Relaxed structures from a DFT study of the asymmetric 31° grain boundary (-1 1 -5)/(2 -1 4) in C54 TiSi2

They can include metastable forms and reference structures, such as a clean host or a free molecule. Learned potentials proposed many of the starting structures, and made any amorphous part.

A form of the boundary (148 Si and 74 Ti atoms), relaxed in r2SCAN:
222
Lattice="9.542 0 0.0091 -3.4513 11.1948 -0.0083 -3.9431 -4.1329 29.4992" pbc="T T T"
Si 6.704 8.539 0.054
Si 1.911 8.55 0.053
Si 1.86 3.9 0.441
Si 6.61 3.885 0.447
Ti -0.481 9.84 0.601
Ti 4.292 9.834 0.608
Ti -0.542 5.202 0.966
Ti 4.239 5.196 1
Si 0.563 -0.063 1.121
Si 5.338 -0.065 1.129
Si 1.855 6.487 1.511
Si 6.589 6.488 1.51
Si 3.029 1.179 1.626
Si 7.794 1.156 1.625
Si -0.436 7.729 2.022
Si 4.3 7.724 2.021
Ti 0.623 2.459 2.15
Ti 5.387 2.464 2.184
Ti -2.873 9.025 2.543
Si 7.764 3.728 2.642
Ti 1.914 9.025 2.56
Si 2.994 3.764 2.672
Si -0.519 10.34 3.12
Si 0.69 4.997 3.157
Si 4.282 10.312 3.16
Si 5.458 4.98 3.258
Si 0.615 0.331 3.601
Si 5.379 0.333 3.612
Ti -1.693 6.266 3.683
Ti 3.064 6.342 3.759
Ti 7.754 1.643 4.117
Ti 3.013 1.674 4.122
Si 5.469 7.545 4.258
Si 0.738 7.6 4.343
Si 0.529 2.927 4.626
Si -1.566 8.652 4.631
Si 5.336 2.896 4.73
Si 3.135 8.83 4.799
Si -1.841 4.132 5.081
Si 3.045 4.276 5.133
Ti 0.674 10.064 5.41
Ti -4.018 10.152 5.534
Ti 0.743 5.396 5.616
Si 6.54 0.209 5.799
Si 1.735 0.398 5.821
Ti 5.508 5.452 5.821
Si -1.398 6.509 6.084
Si -0.57 1.475 6.383
Si 4.094 1.331 6.501
Si 4.97 7.778 6.6
Si -1.598 9.409 6.811
Ti 1.76 2.821 6.882
Si 1.064 7.87 6.9
Ti 6.472 2.774 7.065
Si -0.624 3.768 7.076
Si 4.083 3.725 7.203
Ti 3.212 9.341 7.264
Ti 3.072 6.341 7.727
Si -2.547 7.053 7.913
Si 5.794 0.435 8.114
Si -1.219 -0.015 8.239
Si 1.459 0.566 8.318
Ti 0.086 5.722 8.344
Si 5.612 5.198 8.431
Ti 3.618 -0.954 8.547
Si 2.348 4.276 8.968
Ti -2.933 9.318 8.97
Si -1.788 4.034 9.104
Si 2.25 8.748 9.341
Si 4.987 2.979 9.38
Ti 0.495 2.675 9.51
Si 4.659 7.694 9.57
Si -0.496 7.984 9.551
Ti 7.2 1.689 9.943
Si 3.063 1.369 9.96
Si 1.821 6.582 10.138
Ti -2.354 6.327 10.272
Si -0.015 0.382 10.428
Si 5.268 0.1 10.516
Ti 4.196 5.337 10.588
Si 0.025 5.02 10.819
Ti 7.615 -1.209 10.881
Si 2.305 -0.861 10.851
Si 2.343 3.733 11.329
Si -2.983 4.064 11.272
Si -2.933 8.688 11.497
Ti 1.195 9 11.489
Si -0.657 2.774 11.733
Ti 4.71 2.419 11.804
Si 3.624 7.695 11.902
Si -0.658 7.408 12.056
Ti 1.74 1.442 12.186
Si -2.445 1.11 12.371
Si -3.649 6.456 12.45
Ti 1.754 6.088 12.618
Si 4.114 0.138 12.759
Si -0.148 -0.15 12.855
Ti -1.241 5.115 13.013
Si 4.16 4.78 13.104
Si 6.418 -1.133 13.22
Ti 2.237 -1.463 13.353
Si 1.145 3.795 13.541
Si -3.081 3.49 13.67
Ti -4.192 8.753 13.758
Si 1.178 8.413 13.936
Si 3.453 2.53 14.016
Ti -0.71 2.176 14.183
Si -1.801 7.452 14.297
Si 3.483 7.169 14.407
Ti 5.847 1.197 14.574
Si 1.694 0.865 14.672
Si 0.482 6.183 14.829
Ti -3.671 5.852 14.927
Si -1.307 -0.121 15.094
Si 3.976 -0.404 15.204
Ti 2.886 4.873 15.318
Si -1.278 4.519 15.486
Si 0.998 -1.364 15.565
Ti 6.368 -1.705 15.743
Si 5.256 3.559 15.831
Si 1.03 3.254 15.96
Ti -0.062 8.511 16.149
Si -4.242 8.181 16.281
Si -1.985 2.269 16.397
Ti 3.417 1.934 16.488
Si 2.324 7.199 16.646
Si -1.938 6.911 16.742
Ti 0.422 0.961 16.883
Si 5.824 0.593 17.051
Si 4.621 5.939 17.13
Ti 0.436 5.606 17.315
Si 2.833 -0.359 17.445
Si -1.448 -0.646 17.599
Ti -2.535 4.629 17.698
Si 2.833 4.275 17.768
Ti 0.981 -1.951 18.013
Si 5.109 -1.639 18.004
Si 5.159 2.984 18.23
Si -0.167 3.315 18.172
Si -0.129 7.909 18.65
Ti -5.44 8.258 18.62
Si 2.151 2.028 18.682
Ti -2.021 1.712 18.913
Si -3.093 6.949 18.985
Si 2.191 6.666 19.073
Ti 4.529 0.722 19.229
Si 0.355 0.466 19.363
Si -0.888 5.679 19.541
Ti -5.024 5.359 19.558
Si 2.672 -0.935 19.95
Si -2.483 -0.645 19.931
Ti 1.681 4.373 19.991
Si -2.811 4.07 20.121
Si -0.074 -1.7 20.16
Si 3.964 3.015 20.398
Ti 5.109 -2.269 20.531
Si -0.172 2.772 20.533
Ti -1.443 8.003 20.954
Si -3.436 1.851 21.07
Ti 2.09 1.326 21.157
Si 0.717 6.483 21.184
Si 3.395 7.063 21.262
Si -3.618 6.614 21.387
Si 4.723 -0.004 21.589
Ti -0.896 0.707 21.774
Ti -1.037 -2.292 22.238
Si -1.908 3.324 22.298
Si 2.8 3.281 22.425
Ti -4.296 4.274 22.436
Si 1.112 -0.822 22.601
Ti 0.416 4.227 22.619
Si 3.774 -2.36 22.69
Si -2.794 -0.729 22.901
Si -1.918 5.718 23
Si 2.745 5.573 23.118
Si 3.574 0.539 23.418
Ti -3.333 1.597 23.68
Si 0.441 6.651 23.68
Si -4.364 6.84 23.703
Ti 1.433 1.653 23.885
Ti 6.193 -3.103 23.968
Ti 1.502 -3.016 24.091
Si -0.869 2.772 24.368
Si 4.016 2.916 24.42
Si -0.959 -1.781 24.702
Si -3.16 4.153 24.771
Si 3.742 -1.604 24.87
Si 1.646 4.122 24.875
Si 1.437 -0.551 25.158
Si -3.293 -0.496 25.243
Ti -5.578 5.406 25.384
Ti -0.837 5.375 25.379
Ti -0.888 0.707 25.742
Ti 3.868 0.783 25.818
Si -3.204 6.716 25.89
Si 1.561 6.718 25.9
Si -3.282 2.069 26.243
Si -2.106 -3.264 26.341
Si 1.486 2.052 26.344
Si 2.694 -3.292 26.381
Si -0.818 3.285 26.829
Ti 0.262 -1.977 26.941
Si -5.588 3.32 26.859
Ti 5.048 -1.976 26.958
Ti -3.211 4.585 27.317
Ti 1.553 4.59 27.351
Si -2.124 -0.675 27.48
Si 2.612 -0.68 27.479
Si -5.619 5.893 27.876
Si -0.854 5.87 27.875
Si -4.413 0.561 27.991
Si 0.321 0.561 27.99
Si -3.162 7.114 28.372
Si 1.613 7.112 28.38
Ti 2.717 1.847 28.535
Ti -2.063 1.853 28.501
Ti -2.116 -2.785 28.893
Ti 2.657 -2.791 28.9
Si 0.316 3.149 29.06
Si -4.435 3.164 29.054
Si -4.528 -1.491 29.447
Si 0.265 -1.501 29.448

A form of the boundary (148 Si and 74 Ti atoms), relaxed in r2SCAN:
222
Lattice="9.542 0 0.0075 -3.4513 11.1948 -0.0059 -3.6904 -4.1744 29.5985" pbc="T T T"
Si 1.921 8.552 0.023
Si 6.695 8.537 0.068
Si 1.844 3.89 0.438
Si 6.615 3.889 0.458
Ti -0.479 9.833 0.606
Ti 4.294 9.845 0.594
Ti -0.549 5.194 0.963
Ti 4.23 5.202 1.017
Si 0.562 -0.07 1.132
Si 5.34 -0.057 1.127
Si 1.82 6.495 1.452
Si 6.607 6.484 1.541
Si 3.031 1.16 1.64
Si 7.795 1.181 1.62
Si -0.459 7.714 2.022
Si 4.33 7.765 2.024
Ti 0.616 2.454 2.157
Ti 5.397 2.459 2.195
Ti 1.902 9.03 2.52
Ti -2.857 9.02 2.575
Si 2.982 3.715 2.655
Si 7.763 3.748 2.675
Si -0.521 10.33 3.136
Si 4.34 10.359 3.107
Si 0.691 5.012 3.178
Si 5.473 4.97 3.252
Si 0.631 0.324 3.632
Si 5.383 0.337 3.625
Ti 3.074 6.292 3.595
Ti -1.697 6.272 3.753
Ti 3.005 1.645 4.138
Ti 7.759 1.653 4.134
Si 0.734 7.589 4.284
Si 5.478 7.574 4.35
Si 0.538 2.942 4.644
Si 5.33 2.893 4.746
Si -1.506 8.61 4.671
Si 3.131 8.981 4.693
Si -1.849 4.163 5.139
Si 3.013 4.217 5.091
Ti 0.714 10.04 5.426
Ti -4.013 10.121 5.568
Ti 0.71 5.475 5.683
Si 6.555 0.227 5.83
Ti 5.406 5.466 5.804
Si 1.745 0.37 5.865
Si 3.12 6.972 5.872
Si -0.547 1.453 6.4
Si -1.705 6.498 6.368
Si 4.116 1.324 6.542
Si -1.507 9.374 6.83
Ti 1.789 2.816 6.889
Ti 6.494 2.757 7.065
Si -0.585 3.733 7.114
Si 5.416 7.755 7.062
Si 4.102 3.773 7.249
Si 1.04 7.867 7.178
Ti 3.268 9.287 7.201
Si 5.893 0.419 8.148
Ti 3.198 6.361 8.12
Si -1.129 -0.054 8.301
Si 1.563 0.58 8.37
Si 5.749 5.325 8.38
Ti 0.207 5.647 8.444
Ti 3.719 -0.962 8.584
Si 2.418 4.22 9.045
Ti -2.785 9.3 9.021
Si -1.741 4.046 9.123
Si 5.128 3.029 9.396
Si 2.443 8.729 9.389
Ti 0.572 2.654 9.561
Si 4.959 7.63 9.63
Si -0.388 7.955 9.565
Si 3.182 1.372 10.012
Ti 7.314 1.674 9.973
Ti -2.205 6.322 10.276
Si 1.877 6.603 10.271
Si 0.117 0.366 10.479
Si 5.389 0.088 10.555
Ti 4.306 5.33 10.631
Ti 7.767 -1.236 10.932
Si 2.433 -0.87 10.9
Si 0.132 4.984 10.892
Si -2.864 4.068 11.309
Si 2.467 3.705 11.397
Si -2.793 8.673 11.548
Ti 1.311 8.983 11.515
Ti 4.837 2.401 11.835
Si -0.551 2.747 11.789
Si 3.749 7.68 11.973
Si -0.537 7.388 12.114
Ti 1.861 1.418 12.24
Si -2.327 1.09 12.415
Si -3.503 6.444 12.47
Ti 1.874 6.059 12.697
Si 4.24 0.12 12.803
Si -0.029 -0.173 12.901
Si 4.294 4.765 13.144
Ti -1.123 5.094 13.072
Si 6.552 -1.162 13.266
Ti 2.363 -1.478 13.401
Si 1.257 3.769 13.592
Si -2.967 3.469 13.713
Ti -4.062 8.731 13.809
Si 1.305 8.396 13.979
Si 3.582 2.512 14.055
Ti -0.593 2.151 14.239
Si -1.674 7.437 14.352
Si 3.609 7.159 14.452
Ti 5.97 1.174 14.629
Si 1.821 0.844 14.715
Si 0.603 6.168 14.885
Ti -3.546 5.838 14.971
Si -1.186 -0.147 15.148
Si 4.098 -0.424 15.248
Ti 3.017 4.861 15.361
Si -1.159 4.5 15.545
Si 1.119 -1.384 15.621
Ti 6.486 -1.718 15.791
Si 5.39 3.543 15.888
Si 1.167 3.243 16.008
Ti 0.061 8.49 16.199
Si -4.128 8.174 16.334
Ti 3.547 1.918 16.529
Si -1.87 2.247 16.456
Si 2.452 7.185 16.699
Si -1.816 6.892 16.798
Ti 0.549 0.953 16.903
Si 5.927 0.568 17.13
Si 4.751 5.922 17.185
Ti 0.563 5.595 17.36
Si 2.961 -0.375 17.487
Si -1.326 -0.668 17.627
Si 2.974 4.265 17.811
Ti -2.413 4.611 17.765
Ti 1.112 -1.971 18.085
Si 5.216 -1.661 18.052
Si -0.043 3.307 18.204
Si 5.288 2.944 18.292
Si 2.292 2.028 18.708
Si -0.009 7.882 18.7
Ti -5.343 8.248 18.668
Ti -1.882 1.682 18.969
Si -2.965 6.924 19.045
Si 2.307 6.646 19.121
Si 0.547 0.409 19.329
Ti 4.628 0.69 19.324
Ti -4.89 5.339 19.628
Si -0.758 5.64 19.588
Si 2.812 -0.943 20.035
Si -2.536 -0.618 19.97
Ti 1.851 4.358 20.04
Si -0.02 -1.717 20.212
Si -2.704 3.983 20.204
Si 4.165 2.966 20.477
Ti 5.209 -2.288 20.579
Si 0.006 2.792 20.555
Ti -1.295 7.974 21.016
Ti 2.216 1.365 21.156
Si -3.325 1.687 21.22
Si 0.86 6.432 21.23
Si 3.552 7.066 21.3
Ti -0.774 0.651 21.48
Si -3.469 6.593 21.452
Ti -0.844 -2.275 22.399
Si 1.383 -0.855 22.422
Si -1.679 3.239 22.351
Si -2.993 -0.743 22.538
Si 3.009 3.28 22.486
Ti -4.071 4.256 22.536
Ti 0.635 4.196 22.711
Si 3.931 -2.362 22.77
Si -1.693 5.688 23.058
Si 4.128 0.514 23.233
Si 2.97 5.56 23.2
Si -0.697 0.04 23.728
Si 0.679 6.643 23.736
Ti -2.982 1.546 23.797
Si -4.131 6.785 23.771
Ti 1.714 1.538 23.917
Ti 6.437 -3.109 24.032
Ti 1.71 -3.028 24.174
Si -0.589 2.795 24.509
Si 4.272 2.849 24.461
Si -0.708 -1.969 24.907
Si 3.93 -1.598 24.929
Si -2.906 4.12 24.855
Si 1.886 4.07 24.956
Si -3.054 -0.562 25.251
Si 1.69 -0.577 25.317
Ti -5.336 5.359 25.467
Ti -0.581 5.367 25.462
Ti 4.121 0.74 25.847
Ti -0.651 0.72 26.006
Si -2.959 6.675 25.975
Si 1.793 6.688 25.968
Si -3.049 2.042 26.348
Si 1.733 2 26.423
Si -1.916 -3.347 26.493
Si 2.945 -3.318 26.465
Si -5.34 3.264 26.925
Si -0.558 3.297 26.946
Ti 5.281 -2.008 27.025
Ti 0.522 -2.018 27.08
Ti -2.974 4.553 27.405
Ti 1.808 4.558 27.443
Si -1.907 -0.753 27.576
Si 2.882 -0.702 27.578
Si -5.371 5.831 27.98
Si -0.607 5.852 27.96
Si -4.183 0.528 28.06
Si 0.603 0.517 28.148
Si -2.916 7.069 28.473
Si 1.862 7.082 28.468
Ti -1.806 1.81 28.583
Ti 2.972 1.818 28.637
Ti -1.87 -2.833 29.006
Ti 2.903 -2.821 28.995
Si -4.192 3.123 29.142
Si 0.579 3.123 29.162
Si -4.271 -1.525 29.533
Si 0.503 -1.54 29.577

A form of the boundary (148 Si and 74 Ti atoms), relaxed in r2SCAN:
222
Lattice="9.542 0 0.0071 -3.4513 11.1948 -0.0109 -3.5143 -4.3509 29.6213" pbc="T T T"
Si 1.917 8.547 0.029
Si 6.694 8.532 0.057
Si 1.852 3.891 0.438
Si 6.622 3.89 0.468
Ti -0.48 9.836 0.594
Ti 4.297 9.838 0.6
Ti -0.546 5.194 0.971
Ti 4.234 5.203 1.019
Si 0.566 -0.064 1.12
Si 5.338 -0.068 1.131
Si 1.817 6.486 1.458
Si 6.603 6.482 1.544
Si 3.03 1.169 1.627
Si 7.792 1.182 1.636
Si -0.472 7.719 2.008
Si 4.331 7.758 2.029
Ti 0.625 2.457 2.155
Ti 5.394 2.454 2.201
Ti -2.864 9.031 2.55
Ti 1.896 9.016 2.533
Si 2.984 3.724 2.659
Si 7.77 3.746 2.693
Si -0.52 10.328 3.13
Si 4.336 10.35 3.117
Si 0.696 5.001 3.191
Si 5.473 4.961 3.255
Si 0.634 0.331 3.614
Si 5.39 0.325 3.627
Ti 3.076 6.287 3.599
Ti -1.696 6.269 3.738
Ti 3.015 1.647 4.118
Ti 7.765 1.651 4.148
Si 0.691 7.55 4.276
Si 5.551 7.564 4.385
Si 0.542 2.94 4.645
Si -1.511 8.658 4.622
Si 3.143 8.939 4.696
Si 5.347 2.884 4.761
Si 3.011 4.231 5.109
Si -1.812 4.189 5.154
Ti 0.736 10.014 5.425
Ti -4 10.111 5.557
Ti 0.653 5.464 5.705
Si 6.556 0.205 5.836
Si 1.74 0.388 5.813
Ti 5.444 5.435 5.813
Si 3.086 6.928 5.885
Si -0.528 1.433 6.419
Si 4.108 1.251 6.56
Si -1.479 9.42 6.792
Ti 1.812 2.795 6.878
Si 5.383 7.749 6.953
Ti 6.525 2.709 7.072
Si -0.57 3.701 7.116
Si 4.148 3.692 7.195
Si 1.063 7.781 7.239
Ti 3.279 9.253 7.2
Si -1.986 6.711 7.612
Ti 3.29 6.277 8.122
Si 5.954 0.375 8.17
Si -1.072 -0.131 8.294
Si 1.695 0.515 8.336
Si 5.798 5.179 8.407
Ti 0.329 5.505 8.508
Ti 3.806 -1.055 8.584
Ti -2.701 9.149 8.96
Si 2.539 4.111 9.059
Si -1.64 3.907 9.168
Si 5.182 2.899 9.392
Si 2.533 8.647 9.41
Ti 0.667 2.558 9.571
Si -0.271 7.866 9.577
Si 4.982 7.577 9.696
Si 3.258 1.294 10.015
Ti 7.398 1.568 9.995
Ti -2.122 6.234 10.248
Si 1.967 6.515 10.287
Si 0.203 0.248 10.444
Si 5.467 0.001 10.571
Ti 4.392 5.239 10.647
Si 2.526 -0.966 10.893
Si 0.221 4.883 10.927
Ti 7.835 -1.319 10.97
Si -2.78 3.98 11.323
Si 2.563 3.612 11.415
Si -2.703 8.578 11.53
Ti 1.402 8.896 11.543
Si -0.463 2.637 11.8
Ti 4.929 2.315 11.85
Si 3.833 7.59 11.997
Si -0.449 7.288 12.12
Ti 1.946 1.32 12.242
Si -2.244 0.991 12.435
Si -3.413 6.356 12.478
Ti 1.963 5.968 12.712
Si 4.326 0.031 12.814
Si 0.053 -0.267 12.893
Ti -1.036 4.996 13.089
Si 4.384 4.672 13.157
Si 6.625 -1.254 13.291
Ti 2.45 -1.573 13.397
Si 1.342 3.675 13.603
Si -2.877 3.372 13.723
Ti -3.971 8.639 13.806
Si 1.386 8.3 14.002
Si 3.67 2.418 14.062
Ti -0.504 2.057 14.25
Si -1.585 7.344 14.355
Si 3.698 7.067 14.474
Ti 6.053 1.082 14.645
Si 1.907 0.751 14.718
Si 0.691 6.071 14.903
Ti -3.454 5.74 14.976
Si -1.1 -0.246 15.146
Si 4.184 -0.522 15.266
Ti 3.102 4.765 15.371
Si 1.212 -1.478 15.619
Si -1.072 4.404 15.559
Ti 6.57 -1.817 15.815
Si 5.475 3.45 15.898
Si 1.257 3.147 16.018
Ti 0.148 8.395 16.224
Si -4.027 8.076 16.33
Ti 3.635 1.826 16.532
Si -1.786 2.15 16.464
Si 2.545 7.089 16.727
Si -1.728 6.791 16.807
Ti 0.635 0.854 16.909
Si 6.011 0.466 17.143
Si 4.842 5.831 17.186
Ti 0.653 5.502 17.378
Si 3.048 -0.467 17.501
Si -1.235 -0.768 17.624
Si 3.062 4.185 17.821
Ti -2.33 4.507 17.771
Ti 1.196 -2.074 18.078
Si 5.302 -1.756 18.091
Si 0.036 3.21 18.206
Si 5.379 2.842 18.298
Si 2.377 1.939 18.694
Si 0.072 7.787 18.727
Ti -5.236 8.141 18.651
Ti -1.794 1.583 18.974
Si -2.869 6.821 19.049
Si 2.396 6.574 19.176
Si 0.632 0.307 19.333
Ti 4.721 0.588 19.372
Ti -4.8 5.254 19.626
Si -0.66 5.528 19.606
Si -2.383 -0.755 19.925
Si 2.87 -1.044 20.044
Ti 1.932 4.264 20.05
Si 0.066 -1.826 20.211
Si -2.584 3.923 20.229
Si 4.238 2.915 20.453
Si 0.059 2.711 20.562
Ti 5.299 -2.327 20.66
Ti -1.208 7.876 21.037
Ti 2.269 1.316 21.113
Si -3.199 1.643 21.214
Si 0.904 6.307 21.285
Si 3.671 6.953 21.327
Ti -0.691 0.545 21.499
Si -3.355 6.447 21.451
Si 4.584 0.111 22.008
Ti -0.681 -2.431 22.42
Si 1.535 -0.959 22.382
Si -1.549 3.129 22.426
Si 3.169 3.121 22.505
Ti -3.927 4.113 22.549
Si -2.785 -0.927 22.667
Ti 0.786 4.027 22.743
Si 4.077 -2.598 22.829
Si -1.509 5.571 23.06
Si 3.126 5.389 23.201
Si -0.488 -0.107 23.735
Ti -2.846 1.387 23.808
Si 0.859 6.434 23.808
Si -3.957 6.617 23.785
Ti 1.946 1.358 23.915
Ti 6.598 -3.289 24.064
Ti 1.862 -3.193 24.196
Si -0.413 2.591 24.511
Si 4.41 2.633 24.466
Si -0.545 -2.117 24.924
Si -2.748 3.938 24.86
Si 4.11 -1.836 24.998
Si 2.056 3.882 24.975
Si -2.952 -0.742 25.235
Si 1.907 -0.728 25.345
Ti -5.166 5.17 25.473
Ti -0.417 5.175 25.502
Ti 4.294 0.553 25.882
Ti -0.478 0.535 26.022
Si -2.792 6.497 25.993
Si 1.964 6.491 26.007
Si 1.903 1.821 26.43
Si -2.874 1.861 26.366
Si -1.737 -3.529 26.504
Si 3.119 -3.507 26.491
Si -5.171 3.076 26.928
Si -0.386 3.098 26.961
Ti 0.703 -2.194 27.088
Ti 5.463 -2.209 27.071
Ti -2.796 4.368 27.42
Ti 1.973 4.365 27.465
Si -1.732 -0.937 27.592
Si 3.07 -0.897 27.613
Si -5.194 5.64 27.985
Si -0.432 5.653 27.994
Si -4.005 0.34 28.077
Si 0.782 0.336 28.163
Si -2.74 6.89 28.49
Si 2.033 6.886 28.5
Ti -1.636 1.619 28.602
Ti 3.145 1.628 28.649
Ti -1.698 -3.016 29.021
Ti 3.079 -3.014 29.027
Si -4.024 2.932 29.153
Si 0.747 2.931 29.183
Si -4.096 -1.71 29.564
Si 0.682 -1.725 29.592

A form of the boundary (148 Si and 74 Ti atoms), relaxed in r2SCAN:
222
Lattice="9.542 0 -0.0002 -3.4513 11.1948 -0.0018 -3.097 -4.6031 29.598" pbc="T T T"
Si 1.918 8.546 0.01
Si 6.686 8.527 0.056
Si 1.857 3.887 0.443
Si 6.622 3.896 0.476
Ti -0.485 9.836 0.591
Ti 4.293 9.845 0.593
Ti -0.545 5.189 0.967
Ti 4.233 5.206 1.03
Si 0.563 -0.07 1.11
Si 5.337 -0.06 1.124
Si 1.815 6.491 1.444
Si 6.6 6.481 1.549
Si 3.023 1.17 1.648
Si 7.79 1.194 1.656
Si -0.485 7.714 1.996
Si 4.336 7.765 2.028
Ti 0.622 2.451 2.17
Ti 5.398 2.459 2.212
Ti 1.886 9.016 2.498
Ti -2.872 9.032 2.555
Si 2.992 3.709 2.677
Si 7.774 3.746 2.7
Si -0.536 10.322 3.129
Si 4.338 10.367 3.116
Si 0.696 5.008 3.177
Si 5.482 4.964 3.27
Si 0.615 0.303 3.605
Si 5.403 0.333 3.616
Ti 3.083 6.268 3.581
Ti -1.697 6.271 3.742
Ti 3.017 1.618 4.154
Ti 7.8 1.657 4.187
Si 0.685 7.53 4.222
Si 5.574 7.59 4.446
Si 0.678 2.992 4.626
Si -1.516 8.66 4.635
Si 3.152 8.887 4.606
Si 5.37 2.887 4.762
Si -1.851 4.198 5.138
Si 3.032 4.234 5.132
Ti 0.757 9.981 5.357
Ti 0.666 5.465 5.684
Ti 5.487 10.101 5.668
Si 6.556 0.224 5.796
Si 1.478 0.49 5.808
Ti 5.462 5.46 5.827
Si 3.064 6.914 5.866
Si 3.965 1.101 6.659
Si -1.447 9.533 6.781
Ti 1.845 2.766 6.911
Si -0.535 3.601 6.965
Ti 2.997 9.241 7.004
Ti 6.567 2.672 7.053
Si 5.346 7.822 7.112
Si 4.212 3.636 7.165
Si -0.599 1.254 7.326
Si 1.061 7.628 7.276
Si -1.896 6.681 7.611
Si 5.972 0.363 8.111
Ti 3.437 6.235 8.097
Si 1.97 0.495 8.347
Si 5.934 5.08 8.38
Si 8.247 -0.838 8.46
Ti 0.445 5.372 8.468
Ti 3.957 -1.181 8.573
Ti -2.441 9.021 9.021
Si -1.495 3.796 9.112
Si 2.669 4.067 9.057
Si 5.352 2.801 9.383
Si 2.867 8.61 9.352
Ti 0.843 2.452 9.562
Si -0.089 7.73 9.595
Si 5.22 7.432 9.703
Ti -1.92 1.419 9.877
Si 3.458 1.164 10.084
Ti -1.954 6.117 10.249
Si 2.131 6.458 10.238
Si 0.422 0.12 10.388
Si 5.682 -0.108 10.553
Ti 4.569 5.115 10.644
Si 2.706 -1.093 10.907
Si 0.401 4.785 10.896
Ti 8.074 -1.446 11.038
Si -2.585 3.848 11.289
Si 2.74 3.489 11.394
Si -2.514 8.438 11.55
Ti 1.62 8.785 11.503
Ti 5.113 2.205 11.84
Si -0.274 2.519 11.777
Si 4.035 7.462 11.999
Si -0.239 7.172 12.112
Ti 2.133 1.201 12.262
Si -2.045 0.875 12.387
Si -3.214 6.214 12.485
Ti 2.157 5.856 12.674
Si 4.526 -0.087 12.795
Si 0.253 -0.386 12.874
Ti -0.84 4.874 13.07
Si 4.568 4.553 13.153
Si 6.821 -1.366 13.292
Ti 2.653 -1.691 13.404
Si 1.536 3.563 13.587
Si -2.685 3.257 13.703
Ti -3.779 8.523 13.803
Si 1.588 8.189 13.973
Si 3.862 2.3 14.056
Ti -0.31 1.945 14.229
Si -1.395 7.217 14.34
Si 3.892 6.943 14.465
Ti 6.253 0.972 14.617
Si 2.097 0.631 14.728
Si 0.896 5.956 14.869
Ti -3.259 5.614 14.98
Si -0.899 -0.356 15.132
Si 4.388 -0.631 15.257
Ti 3.303 4.641 15.369
Si -0.869 4.287 15.541
Si 1.405 -1.602 15.624
Ti 6.772 -1.936 15.794
Si 5.678 3.33 15.895
Si 1.457 3.024 16.01
Ti 0.34 8.278 16.193
Si -3.828 7.953 16.305
Si -1.575 2.034 16.445
Ti 3.833 1.713 16.527
Si 2.74 6.973 16.723
Si -1.533 6.674 16.802
Ti 0.837 0.731 16.923
Si 6.207 0.372 17.112
Si 5.038 5.711 17.21
Ti 0.86 5.385 17.336
Si 3.232 -0.585 17.485
Si -1.042 -0.876 17.598
Si 3.267 4.068 17.821
Ti -2.12 4.381 17.757
Si 5.507 -1.851 18.048
Ti 1.373 -2.198 18.094
Si 0.253 3.098 18.203
Si 5.578 2.739 18.309
Ti -5.081 8.033 18.559
Si 2.592 1.802 18.701
Si 0.288 7.679 18.69
Ti -1.575 1.471 18.953
Si -2.688 6.695 19.044
Si 2.571 6.467 19.209
Ti 4.947 0.47 19.348
Si 0.862 0.129 19.359
Si -0.465 5.422 19.513
Ti 4.913 5.168 19.721
Si -2.227 -0.845 19.895
Si 3.082 -1.143 20.002
Ti 2.151 4.134 20.035
Si 0.126 -2.023 20.245
Si -2.359 3.786 20.214
Si 0.324 2.52 20.54
Si 4.488 2.79 20.485
Ti 5.434 -2.434 20.576
Ti -0.964 7.767 21.024
Ti 2.548 1.215 21.129
Si -5.254 7.425 21.137
Si -2.94 1.506 21.217
Si 1.024 6.091 21.25
Ti -0.444 0.352 21.5
Si -2.979 6.224 21.486
Si 4.889 -0.094 21.986
Si 1.932 -1.042 22.321
Si 3.592 5.333 22.271
Si -1.219 2.951 22.433
Si -2.352 -1.236 22.485
Ti -3.574 3.915 22.545
Ti -0.004 -2.654 22.593
Si 3.528 2.985 22.632
Ti 1.148 3.821 22.686
Si 4.44 -2.947 22.816
Si -0.971 5.486 22.938
Si -0.071 -0.327 23.731
Ti -2.469 1.127 23.77
Si 1.515 6.096 23.789
Si -3.563 6.363 23.801
Ti -2.494 -3.514 23.93
Ti 2.327 1.122 23.913
Ti 2.236 -3.395 24.24
Si -0.038 2.353 24.466
Si 4.845 2.389 24.459
Si -2.377 3.7 24.836
Si -0.158 -2.3 24.992
Si 4.509 -2.073 24.962
Si 2.316 3.594 24.971
Si -2.581 -1.003 25.151
Si 2.308 -0.943 25.375
Ti -4.807 4.929 25.41
Ti -0.023 4.969 25.443
Ti 4.69 0.316 25.855
Ti -0.09 0.319 26.017
Si -2.41 6.253 25.981
Si 2.379 6.283 25.993
Si -2.489 1.623 26.328
Si 2.297 1.579 26.42
Si -1.345 -3.781 26.481
Si 3.529 -3.736 26.468
Si -4.781 2.84 26.898
Si 0.001 2.878 26.92
Ti 5.865 -2.445 27.043
Ti 1.107 -2.43 27.099
Ti -2.405 4.127 27.385
Ti 2.371 4.135 27.427
Si -1.343 -1.178 27.57
Si 3.478 -1.127 27.601
Si -4.797 5.393 27.941
Si -0.03 5.417 27.949
Si -3.607 0.105 28.048
Si 1.178 0.096 28.153
Si -2.344 6.646 28.473
Si 2.43 6.657 28.487
Ti -1.24 1.381 28.567
Ti 3.538 1.397 28.63
Ti -1.3 -3.258 29.004
Ti 3.478 -3.249 29.006
Si -3.629 2.691 29.121
Si 1.137 2.7 29.154
Si -3.693 -1.94 29.542
Si 1.075 -1.959 29.587
